Relaxed structures: Ag2ZnSiTe4

In Ag2ZnSiTe4, every Zn atom was replaced by Co, Ni or Cu. Each began in the structure of Ag2ZnSiTe4, and the atoms and the lattice relaxed within its symmetry.

Ag2ZnSiTe4 (I-42m), relaxed in PBEsol (VASP):
{"group": "I-42m", "cell": {"a": 6.066, "c": 12.651}, "sites": [["Ag", "4d", 0, 0.5, 0.25], ["Si", "2b", 0, 0, 0.5], ["Te", "8i", 0.2411, 0.2411, 0.6183], ["Zn", "2a", 0, 0, 0]]}

Ag2CoSiTe4 (I-42m), spin-polarized, relaxed in PBEsol (VASP):
{"group": "I-42m", "cell": {"a": 5.882, "c": 12.696}, "sites": [["Ag", "4d", 0, 0.5, 0.25], ["Co", "2a", 0, 0, 0], ["Si", "2b", 0, 0, 0.5], ["Te", "8i", 0.2404, 0.2404, 0.1125]]}

Ag2NiSiTe4 (I-42m), relaxed in PBEsol (VASP):
{"group": "I-42m", "cell": {"a": 5.834, "c": 12.771}, "sites": [["Ag", "4d", 0, 0.5, 0.25], ["Ni", "2a", 0, 0, 0], ["Si", "2b", 0, 0, 0.5], ["Te", "8i", 0.2401, 0.2401, 0.1119]]}

Ag2CuSiTe4 (I-42m), relaxed in PBEsol (VASP):
{"group": "I-42m", "cell": {"a": 5.893, "c": 12.823}, "sites": [["Ag", "4d", 0, 0.5, 0.25], ["Cu", "2a", 0, 0, 0], ["Si", "2b", 0, 0, 0.5], ["Te", "8i", 0.2492, 0.2492, 0.1147]]}
